Relaxed structures from a DFT study of HCHO adsorbed on Mo(111)

They can include metastable forms and reference structures, such as a clean host or a free molecule. Learned potentials proposed many of the starting structures, and made any amorphous part.

A slab (CH2Mo84O), relaxed in rev-vdW-DF2 with the first 42 atoms held:
88
Lattice="11.7814 0 0 -5.8907 10.203 0 0 0 25" pbc="T T F"
Mo 9.257 0.486 6
Mo 1.683 1.943 6
Mo 5.891 3.401 6
Mo -1.683 4.859 6
Mo 2.525 6.316 6
Mo 6.732 7.774 6
Mo -0.841 9.231 6
Mo 6.732 0.972 6.909
Mo -0.841 2.429 6.909
Mo 3.366 3.887 6.909
Mo 7.574 5.344 6.909
Mo 0 6.802 6.909
Mo 4.208 8.26 6.909
Mo -3.366 9.717 6.909
Mo 0 0 7.818
Mo 4.208 1.458 7.818
Mo 8.415 2.915 7.818
Mo 0.842 4.373 7.818
Mo 5.049 5.83 7.818
Mo -2.525 7.288 7.818
Mo 1.683 8.745 7.818
Mo 9.257 0.486 8.727
Mo 1.683 1.943 8.727
Mo 5.891 3.401 8.727
Mo -1.683 4.859 8.727
Mo 2.525 6.316 8.727
Mo 6.732 7.774 8.727
Mo -0.841 9.231 8.727
Mo 6.732 0.972 9.636
Mo -0.841 2.429 9.636
Mo 3.366 3.887 9.636
Mo 7.574 5.344 9.636
Mo 0 6.802 9.636
Mo 4.208 8.26 9.636
Mo -3.366 9.717 9.636
Mo 0 0 10.545
Mo 4.208 1.458 10.545
Mo 8.415 2.915 10.545
Mo 0.842 4.373 10.545
Mo 5.049 5.83 10.545
Mo -2.525 7.288 10.545
Mo 1.683 8.745 10.545
Mo 9.257 0.49 11.464
Mo 1.68 1.946 11.463
Mo 5.892 3.403 11.466
Mo -1.683 4.858 11.467
Mo 2.529 6.318 11.464
Mo 6.731 7.776 11.466
Mo -0.845 9.23 11.465
Mo 6.731 0.968 12.394
Mo -0.851 2.437 12.384
Mo 3.362 3.884 12.395
Mo 7.575 5.335 12.396
Mo -0.004 6.795 12.402
Mo 4.213 8.26 12.398
Mo -3.376 9.711 12.397
Mo 11.767 0.022 13.304
Mo 4.207 1.451 13.292
Mo 8.432 2.913 13.314
Mo 0.833 4.369 13.29
Mo 5.046 5.83 13.29
Mo -2.528 7.294 13.297
Mo 1.677 8.736 13.293
Mo 9.251 0.483 14.234
Mo 1.669 1.936 14.233
Mo 5.89 3.399 14.279
Mo -1.683 4.856 14.27
Mo 2.519 6.323 14.262
Mo 6.727 7.768 14.275
Mo -0.847 9.234 14.281
Mo 6.736 0.959 15.019
Mo 3.342 3.88 15.009
Mo 7.573 5.345 15.023
Mo -0.004 6.782 15.027
Mo 4.224 8.278 15.025
Mo -3.407 9.723 15.031
Mo -0.83 2.436 15.132
Mo 4.207 1.455 15.733
Mo 5.035 5.825 15.737
Mo -2.543 7.292 15.743
Mo 1.667 8.733 15.74
Mo 8.308 2.926 15.766
Mo 0.817 4.322 15.791
Mo 5.898 10.186 15.817
O -0.675 1.6 17.049
C 0.031 2.815 17.351
H 1.058 2.588 17.705
H -0.536 3.381 18.11

A slab (CH2Mo84O), relaxed in rev-vdW-DF2 with the first 42 atoms held:
88
Lattice="11.7814 0 0 -5.8907 10.203 0 0 0 25" pbc="T T F"
Mo 9.257 0.486 6
Mo 1.683 1.943 6
Mo 5.891 3.401 6
Mo -1.683 4.859 6
Mo 2.525 6.316 6
Mo 6.732 7.774 6
Mo -0.841 9.231 6
Mo 6.732 0.972 6.909
Mo -0.841 2.429 6.909
Mo 3.366 3.887 6.909
Mo 7.574 5.344 6.909
Mo 0 6.802 6.909
Mo 4.208 8.26 6.909
Mo -3.366 9.717 6.909
Mo 0 0 7.818
Mo 4.208 1.458 7.818
Mo 8.415 2.915 7.818
Mo 0.842 4.373 7.818
Mo 5.049 5.83 7.818
Mo -2.525 7.288 7.818
Mo 1.683 8.745 7.818
Mo 9.257 0.486 8.727
Mo 1.683 1.943 8.727
Mo 5.891 3.401 8.727
Mo -1.683 4.859 8.727
Mo 2.525 6.316 8.727
Mo 6.732 7.774 8.727
Mo -0.841 9.231 8.727
Mo 6.732 0.972 9.636
Mo -0.841 2.429 9.636
Mo 3.366 3.887 9.636
Mo 7.574 5.344 9.636
Mo 0 6.802 9.636
Mo 4.208 8.26 9.636
Mo -3.366 9.717 9.636
Mo 0 0 10.545
Mo 4.208 1.458 10.545
Mo 8.415 2.915 10.545
Mo 0.842 4.373 10.545
Mo 5.049 5.83 10.545
Mo -2.525 7.288 10.545
Mo 1.683 8.745 10.545
Mo 9.257 0.488 11.467
Mo 1.679 1.943 11.459
Mo 5.892 3.401 11.468
Mo -1.683 4.858 11.466
Mo 2.527 6.32 11.469
Mo 6.735 7.775 11.465
Mo -0.839 9.228 11.463
Mo -3.361 9.706 12.335
Mo 6.724 0.969 12.407
Mo -0.845 2.419 12.396
Mo 3.367 3.88 12.397
Mo 7.575 5.34 12.399
Mo -0.002 6.8 12.402
Mo 4.211 8.262 12.408
Mo 4.191 1.435 13.266
Mo 8.412 2.911 13.295
Mo 0.837 4.374 13.292
Mo 5.038 5.832 13.293
Mo -2.527 7.298 13.296
Mo 1.683 8.752 13.3
Mo -5.88 10.2 13.303
Mo 1.698 1.935 14.226
Mo 9.261 0.481 14.285
Mo 5.865 3.374 14.277
Mo -1.689 4.861 14.29
Mo 2.516 6.324 14.286
Mo 6.722 7.776 14.27
Mo -0.86 9.269 14.28
Mo 6.706 0.981 15.036
Mo -0.832 2.411 15.024
Mo 3.361 3.861 15.014
Mo 7.56 5.344 15.014
Mo -0.01 6.813 15.022
Mo 4.221 8.277 15.043
Mo -3.408 9.687 15.045
Mo 8.412 2.911 15.739
Mo 0.82 4.372 15.734
Mo 5.046 5.828 15.735
Mo 1.686 8.735 15.743
Mo 0.024 0.034 15.805
Mo -2.511 7.23 15.756
Mo 4.125 1.451 15.875
C -3.716 10.105 17.249
O 3.188 0.858 17.466
H 1.191 0.321 17.651
H -3.533 9.212 17.881

A slab (CH2Mo84O), relaxed in rev-vdW-DF2 with the first 42 atoms held:
88
Lattice="11.7814 0 0 -5.8907 10.203 0 0 0 25" pbc="T T F"
Mo 9.257 0.486 6
Mo 1.683 1.943 6
Mo 5.891 3.401 6
Mo -1.683 4.859 6
Mo 2.525 6.316 6
Mo 6.732 7.774 6
Mo -0.841 9.231 6
Mo 6.732 0.972 6.909
Mo -0.841 2.429 6.909
Mo 3.366 3.887 6.909
Mo 7.574 5.344 6.909
Mo 0 6.802 6.909
Mo 4.208 8.26 6.909
Mo -3.366 9.717 6.909
Mo 0 0 7.818
Mo 4.208 1.458 7.818
Mo 8.415 2.915 7.818
Mo 0.842 4.373 7.818
Mo 5.049 5.83 7.818
Mo -2.525 7.288 7.818
Mo 1.683 8.745 7.818
Mo 9.257 0.486 8.727
Mo 1.683 1.943 8.727
Mo 5.891 3.401 8.727
Mo -1.683 4.859 8.727
Mo 2.525 6.316 8.727
Mo 6.732 7.774 8.727
Mo -0.841 9.231 8.727
Mo 6.732 0.972 9.636
Mo -0.841 2.429 9.636
Mo 3.366 3.887 9.636
Mo 7.574 5.344 9.636
Mo 0 6.802 9.636
Mo 4.208 8.26 9.636
Mo -3.366 9.717 9.636
Mo 0 0 10.545
Mo 4.208 1.458 10.545
Mo 8.415 2.915 10.545
Mo 0.842 4.373 10.545
Mo 5.049 5.83 10.545
Mo -2.525 7.288 10.545
Mo 1.683 8.745 10.545
Mo 9.258 0.484 11.461
Mo 1.681 1.946 11.462
Mo 5.89 3.402 11.466
Mo -1.68 4.863 11.464
Mo 2.526 6.317 11.467
Mo 6.731 7.774 11.469
Mo -0.844 9.233 11.47
Mo -0.84 2.433 12.331
Mo 6.731 0.97 12.399
Mo 3.363 3.885 12.398
Mo 7.573 5.333 12.407
Mo -0.003 6.796 12.401
Mo 4.212 8.257 12.398
Mo -3.376 9.713 12.407
Mo 11.771 0.013 13.3
Mo 4.203 1.452 13.294
Mo 8.433 2.913 13.266
Mo 0.827 4.368 13.297
Mo 5.048 5.83 13.295
Mo -2.538 7.286 13.302
Mo 1.676 8.744 13.292
Mo 9.243 0.506 14.231
Mo 1.674 1.939 14.263
Mo 5.914 3.395 14.278
Mo -1.719 4.825 14.273
Mo 2.511 6.312 14.287
Mo 6.721 7.783 14.287
Mo -0.858 9.225 14.286
Mo 6.742 0.981 15.018
Mo -0.81 2.408 15.036
Mo 3.358 3.878 15.015
Mo 7.566 5.318 15.037
Mo -0.016 6.789 15.021
Mo 4.207 8.277 15.025
Mo -3.4 9.72 15.041
Mo 4.194 1.457 15.737
Mo 5.037 5.831 15.739
Mo -2.532 7.293 15.743
Mo 1.676 8.728 15.736
Mo 11.728 0.011 15.801
Mo 0.867 4.41 15.759
Mo 8.444 2.853 15.879
C -0.998 1.981 17.246
O 9.443 2.362 17.465
H 10.935 0.929 17.664
H -0.322 2.605 17.868

A slab (CH2Mo84O), relaxed in rev-vdW-DF2 with the first 42 atoms held:
88
Lattice="11.7814 0 0 -5.8907 10.203 0 0 0 25" pbc="T T F"
Mo 9.257 0.486 6
Mo 1.683 1.943 6
Mo 5.891 3.401 6
Mo -1.683 4.859 6
Mo 2.525 6.316 6
Mo 6.732 7.774 6
Mo -0.841 9.231 6
Mo 6.732 0.972 6.909
Mo -0.841 2.429 6.909
Mo 3.366 3.887 6.909
Mo 7.574 5.344 6.909
Mo 0 6.802 6.909
Mo 4.208 8.26 6.909
Mo -3.366 9.717 6.909
Mo 0 0 7.818
Mo 4.208 1.458 7.818
Mo 8.415 2.915 7.818
Mo 0.842 4.373 7.818
Mo 5.049 5.83 7.818
Mo -2.525 7.288 7.818
Mo 1.683 8.745 7.818
Mo 9.257 0.486 8.727
Mo 1.683 1.943 8.727
Mo 5.891 3.401 8.727
Mo -1.683 4.859 8.727
Mo 2.525 6.316 8.727
Mo 6.732 7.774 8.727
Mo -0.841 9.231 8.727
Mo 6.732 0.972 9.636
Mo -0.841 2.429 9.636
Mo 3.366 3.887 9.636
Mo 7.574 5.344 9.636
Mo 0 6.802 9.636
Mo 4.208 8.26 9.636
Mo -3.366 9.717 9.636
Mo 0 0 10.545
Mo 4.208 1.458 10.545
Mo 8.415 2.915 10.545
Mo 0.842 4.373 10.545
Mo 5.049 5.83 10.545
Mo -2.525 7.288 10.545
Mo 1.683 8.745 10.545
Mo 9.259 0.49 11.464
Mo 1.684 1.944 11.467
Mo 5.89 3.401 11.469
Mo -1.685 4.861 11.47
Mo 2.526 6.314 11.461
Mo 6.73 7.776 11.462
Mo -0.842 9.232 11.466
Mo 4.209 8.264 12.332
Mo 6.731 0.96 12.407
Mo -0.845 2.423 12.4
Mo 3.37 3.884 12.398
Mo 7.564 5.34 12.407
Mo -0.001 6.801 12.398
Mo -3.369 9.716 12.397
Mo 4.207 1.457 13.295
Mo 8.401 2.913 13.302
Mo 0.834 4.371 13.292
Mo 5.039 5.843 13.3
Mo -2.529 7.282 13.294
Mo 1.701 8.743 13.267
Mo 5.876 10.198 13.297
Mo 2.51 6.335 14.23
Mo 9.22 0.452 14.274
Mo 1.67 1.939 14.287
Mo 5.88 3.409 14.287
Mo -1.7 4.852 14.286
Mo 6.723 7.769 14.263
Mo -0.819 9.225 14.278
Mo 6.724 0.945 15.037
Mo -0.858 2.416 15.02
Mo 3.365 3.904 15.025
Mo 7.539 5.347 15.041
Mo 0.009 6.811 15.018
Mo 4.24 8.238 15.037
Mo -3.374 9.708 15.015
Mo 4.195 1.458 15.739
Mo 8.408 2.92 15.743
Mo 0.834 4.354 15.736
Mo -2.539 7.287 15.737
Mo 0.026 0.038 15.758
Mo 4.995 5.839 15.802
Mo 1.711 8.682 15.878
C 4.05 7.793 17.245
O 2.711 8.18 17.461
H 4.194 6.737 17.658
H 4.727 8.41 17.871

A slab (CH2Mo84O), relaxed in rev-vdW-DF2 with the first 42 atoms held:
88
Lattice="11.7814 0 0 -5.8907 10.203 0 0 0 25" pbc="T T F"
Mo 9.257 0.486 6
Mo 1.683 1.943 6
Mo 5.891 3.401 6
Mo -1.683 4.859 6
Mo 2.525 6.316 6
Mo 6.732 7.774 6
Mo -0.841 9.231 6
Mo 6.732 0.972 6.909
Mo -0.841 2.429 6.909
Mo 3.366 3.887 6.909
Mo 7.574 5.344 6.909
Mo 0 6.802 6.909
Mo 4.208 8.26 6.909
Mo -3.366 9.717 6.909
Mo 0 0 7.818
Mo 4.208 1.458 7.818
Mo 8.415 2.915 7.818
Mo 0.842 4.373 7.818
Mo 5.049 5.83 7.818
Mo -2.525 7.288 7.818
Mo 1.683 8.745 7.818
Mo 9.257 0.486 8.727
Mo 1.683 1.943 8.727
Mo 5.891 3.401 8.727
Mo -1.683 4.859 8.727
Mo 2.525 6.316 8.727
Mo 6.732 7.774 8.727
Mo -0.841 9.231 8.727
Mo 6.732 0.972 9.636
Mo -0.841 2.429 9.636
Mo 3.366 3.887 9.636
Mo 7.574 5.344 9.636
Mo 0 6.802 9.636
Mo 4.208 8.26 9.636
Mo -3.366 9.717 9.636
Mo 0 0 10.545
Mo 4.208 1.458 10.545
Mo 8.415 2.915 10.545
Mo 0.842 4.373 10.545
Mo 5.049 5.83 10.545
Mo -2.525 7.288 10.545
Mo 1.683 8.745 10.545
Mo 9.259 0.485 11.469
Mo 1.683 1.944 11.466
Mo 5.89 3.398 11.47
Mo -1.69 4.859 11.464
Mo 2.526 6.319 11.458
Mo 6.731 7.774 11.465
Mo -0.843 9.23 11.465
Mo -0.012 6.794 12.331
Mo 6.733 0.959 12.408
Mo -0.84 2.429 12.409
Mo 3.361 3.88 12.397
Mo 7.574 5.339 12.401
Mo 4.203 8.259 12.398
Mo -3.369 9.709 12.399
Mo 11.775 0.001 13.295
Mo 4.205 1.459 13.294
Mo 8.415 2.905 13.3
Mo 0.825 4.39 13.262
Mo 5.046 5.826 13.292
Mo -2.521 7.278 13.298
Mo 1.669 8.73 13.301
Mo 2.5 6.294 14.225
Mo 9.24 0.473 14.286
Mo 1.661 1.97 14.281
Mo 5.891 3.394 14.287
Mo -1.651 4.844 14.279
Mo 6.729 7.768 14.287
Mo -0.846 9.226 14.268
Mo 6.732 0.94 15.04
Mo -0.829 2.437 15.038
Mo 3.34 3.891 15.017
Mo 7.58 5.337 15.022
Mo -0.009 6.837 15.039
Mo 4.181 8.249 15.021
Mo -3.368 9.715 15.017
Mo 4.198 1.446 15.736
Mo 8.396 2.905 15.743
Mo 5.049 5.834 15.736
Mo 5.88 10.192 15.739
Mo -2.585 7.29 15.758
Mo 1.686 8.695 15.799
Mo 0.864 4.432 15.879
C 0.475 6.879 17.247
O 0.81 5.527 17.477
H 1.317 7.535 17.655
H -0.4 7.16 17.87
